Relaxed structures from a DFT study of the aqueous cleavage of the Si-N bond of Si(SiH3)(NH2)2-NHSiH3 (a cluster model of silicon-rich nitride) by HF2⁻; 3 further explicit waters

They can include metastable forms and fragments. Learned potentials proposed many of the starting structures.

The reactants' complex (2 F, 18 H, 3 N, 3 O and 3 Si atoms, charge -1, singlet), relaxed in B3LYP-D4 in a continuum of water:
29
pbc="F F F"
N 1.177 -0.593 -0.86
Si 0.482 -0.559 0.825
N -0.103 -2.162 1.067
Si 2.221 0.133 2.241
N -0.825 0.531 0.858
Si -2.54 0.309 0.739
F 1.582 1.939 -1.5
F -0.623 -1.124 -2.72
O -0.643 1.527 -2.954
O -1.845 -2.872 -1.205
O 0.426 3.221 0.421
H 1.458 0.395 -1.137
H 2.001 -1.198 -0.959
H -0.625 -2.332 1.929
H 0.573 -2.918 0.946
H 2.632 1.537 1.978
H 1.755 0.03 3.649
H 3.407 -0.748 2.07
H -0.523 1.518 0.832
H -3.193 1.481 1.374
H -2.938 -0.928 1.45
H -3.03 0.215 -0.66
H 0.462 -0.892 -1.595
H -0.695 0.54 -2.907
H 0.175 1.742 -2.444
H -1.442 -2.224 -1.842
H -1.335 -2.707 -0.383
H 0.919 2.762 -0.32
H 1.092 3.378 1.105

The products' complex (2 F, 18 H, 3 N, 3 O and 3 Si atoms, charge -1, singlet), relaxed in B3LYP-D4 in a continuum of water:
29
pbc="F F F"
N 0.354 -0.786 -1.884
Si 1.287 -0.253 -0.502
N -0.336 0.849 0.023
Si 2.599 1.702 -0.66
N -2.399 -1.041 1.186
Si -2.517 -2.626 0.516
F 2.659 -1.171 -1.034
F -0.251 -0.495 2.958
O 0.21 2.017 2.787
O 0.459 1.344 -3.76
O 1.267 -1.048 0.956
H 0.717 -1.59 -2.393
H 0.641 -0.805 1.696
H -1.15 0.249 0.259
H -0.627 1.48 -0.728
H 3.398 1.752 -1.919
H 1.832 2.982 -0.595
H 3.588 1.759 0.458
H -3.267 -0.54 1.375
H -1.145 -3.117 0.246
H -3.194 -3.64 1.378
H -3.283 -2.557 -0.756
H -0.16 1.43 0.855
H 0.049 1.034 2.925
H 1.169 2.129 2.868
H -0.66 -0.853 -1.817
H 0.433 0.596 -3.104
H 0.053 2.089 -3.291
H -1.727 -0.891 1.956

An intermediate (2 F, 18 H, 3 N, 3 O and 3 Si atoms, charge -1, singlet), relaxed in B3LYP-D4 in a continuum of water:
29
pbc="F F F"
N 0.993 -0.125 1.077
Si 0.207 1.23 -0.202
N 1.174 0.509 -1.469
Si 1.042 3.047 1.047
N -1.376 0.62 0.177
Si -2.864 1.176 -0.486
F 0.301 -2.782 0.359
F -0.489 2.371 -1.332
O -0.249 -1.924 -2.106
O 2.842 -2.937 -0.277
O -1.804 -2.12 1.75
H 0.636 0.003 2.028
H 2.013 -0.059 1.145
H 2.04 0.027 -1.233
H -2.586 -2.371 1.238
H 1.958 3.896 0.228
H -0.064 3.945 1.495
H 1.805 2.677 2.277
H -1.466 -0.195 0.787
H -3.947 0.369 0.142
H -3.148 2.606 -0.195
H -2.987 0.997 -1.959
H 1.318 1.075 -2.303
H -0.107 -2.323 -1.213
H 0.187 -1.044 -2.008
H 0.771 -1.104 0.807
H 2.952 -2.242 -0.943
H -1.03 -2.426 1.204
H 1.879 -2.898 -0.037

An intermediate (2 F, 18 H, 3 N, 3 O and 3 Si atoms, charge -1, singlet), relaxed in B3LYP-D4 in a continuum of water:
29
pbc="F F F"
N 0.574 1.404 -0.962
Si 1.125 0.761 0.673
N 2.693 0.077 0.743
Si -0.401 0.954 2.456
N 0.379 -1.02 0.079
Si 0.764 -2.46 1.06
F 1.705 2.333 1.109
F 1.057 -0.79 -2.525
O -2.046 1.352 -1.312
O -2.542 -0.831 -0.063
O -1.37 -0.209 -3.425
H 0.975 2.324 -1.162
H 0.862 0.74 -1.716
H 3.492 0.658 0.98
H 2.977 -0.791 0.298
H 0.344 1.203 3.723
H -1.283 -0.223 2.685
H -1.286 2.131 2.231
H -0.657 -0.934 0.028
H -0.297 -3.472 0.855
H 2.071 -2.984 0.611
H 0.82 -2.066 2.484
H 0.681 -1.142 -0.925
H -0.51 1.487 -1.062
H -2.619 2.13 -1.325
H -2.913 -0.655 0.813
H -2.446 0.084 -0.513
H -1.687 0.402 -2.706
H -0.458 -0.466 -3.13

An intermediate (2 F, 18 H, 3 N, 3 O and 3 Si atoms, charge -1, singlet), relaxed in B3LYP-D4 in a continuum of water:
29
pbc="F F F"
N -1.045 -2.201 -1.733
Si -1.392 -1.102 -0.441
N -2.153 0.459 -0.656
Si -0.694 -1.614 1.756
N 0.436 -0.181 -0.853
Si 1.882 -1.23 -0.894
F -2.899 -1.88 -0.083
F 1.008 1.935 0.876
O 0.515 3.387 -1.249
O -1.519 2.004 1.684
O 3.109 1.163 2.2
H -0.448 -1.976 -2.523
H -1.757 -2.876 -1.998
H -1.744 1.138 -1.296
H -3.164 0.438 -0.786
H -1.749 -1.226 2.736
H 0.568 -0.964 2.213
H -0.494 -3.083 1.929
H 0.583 0.587 -0.161
H 3.074 -0.426 -0.538
H 1.709 -2.322 0.084
H 2.018 -1.764 -2.265
H 0.342 0.3 -1.756
H 0.712 2.853 -0.435
H -0.365 3.09 -1.524
H -1.862 1.465 0.931
H -0.551 2.029 1.487
H 3.571 0.546 1.615
H 2.309 1.451 1.68

An intermediate (2 F, 18 H, 3 N, 3 O and 3 Si atoms, charge -1, singlet), relaxed in B3LYP-D4 in a continuum of water:
29
pbc="F F F"
N 0.57 0.037 1.315
Si 0.713 0.054 -0.522
N -0.893 1.267 -0.686
Si 2.796 -1.161 -0.692
N -0.425 -1.393 -0.684
Si -1.003 -1.977 -2.196
F 1.6 1.591 -0.384
F 0.758 0.253 -2.273
O 0.679 3.387 1.574
O -2.7 -0.875 1.008
O -1.395 1.429 2.391
H 0.466 -0.913 1.678
H -1.345 1.301 3.35
H -1.745 0.865 -0.291
H -0.756 2.174 -0.236
H 3.862 -0.508 -1.531
H 3.514 -1.436 0.604
H 2.683 -2.533 -1.302
H -0.143 -2.159 -0.067
H 0.032 -2.418 -3.176
H -1.841 -0.951 -2.87
H -1.868 -3.168 -1.951
H -1.082 1.455 -1.672
H 1.093 2.796 0.912
H -0.06 2.853 1.931
H 1.417 0.405 1.751
H -2.392 -0.155 1.591
H -0.615 0.863 1.997
H -1.919 -1.083 0.429

An intermediate (2 F, 18 H, 3 N, 3 O and 3 Si atoms, charge -1, singlet), relaxed in B3LYP-D4 in a continuum of water:
29
pbc="F F F"
N 1.698 -0.018 0.434
Si 0.225 -0.937 1.025
N -0.227 0.534 2.245
Si 0.643 -2.82 -0.405
N -0.877 0.026 -0.344
Si -2.593 -0.425 -0.513
F 1.04 -1.696 2.348
F -1.28 -1.653 1.561
O 0.777 3.033 -1.771
O 1.675 0.366 -2.225
O -0.606 2.619 0.449
H 2.557 -0.499 0.708
H -1.441 3.109 0.45
H 0.533 0.696 2.91
H -1.062 0.326 2.797
H 0.042 -2.738 -1.778
H 0.137 -4.125 0.134
H 2.1 -3.073 -0.664
H -0.821 1.073 -0.127
H -2.731 -1.87 -0.782
H -3.324 -0.003 0.697
H -3.13 0.324 -1.678
H -0.399 1.435 1.728
H 0.238 2.9 -0.928
H 1.11 2.138 -1.994
H 1.759 0.181 -1.22
H -0.399 -0.074 -1.246
H 1.795 0.939 0.781
H 2.561 0.234 -2.59

An intermediate (2 F, 18 H, 3 N, 3 O and 3 Si atoms, charge -1, singlet), relaxed in B3LYP-D4 in a continuum of water:
29
pbc="F F F"
N 1.7 -0.594 -0.082
Si 0.077 -1.173 0.572
N -0.166 0.373 1.55
Si 0.985 -2.496 2.385
N -0.85 -0.244 -1.022
Si -2.633 -0.164 -1.006
F 0.142 -2.531 -0.528
F -1.564 -1.667 0.975
O 0.263 3.06 -2.13
O 1.894 0.821 -2.363
O -0.736 2.756 0.445
H 2.306 -1.388 -0.297
H -1.693 2.878 0.53
H 0.675 0.619 2.076
H -0.897 0.248 2.253
H 0.016 -2.992 3.426
H 2.003 -1.754 3.212
H 1.729 -3.749 2.001
H -0.457 0.698 -1.092
H -3.188 -1.514 -1.225
H -3.108 0.463 0.24
H -3.049 0.699 -2.144
H -0.542 1.832 0.855
H -0.11 2.972 -1.222
H 0.863 2.283 -2.224
H 1.819 0.286 -1.487
H -0.525 -0.735 -1.861
H 2.214 -0.034 0.601
H 2.833 1.046 -2.44
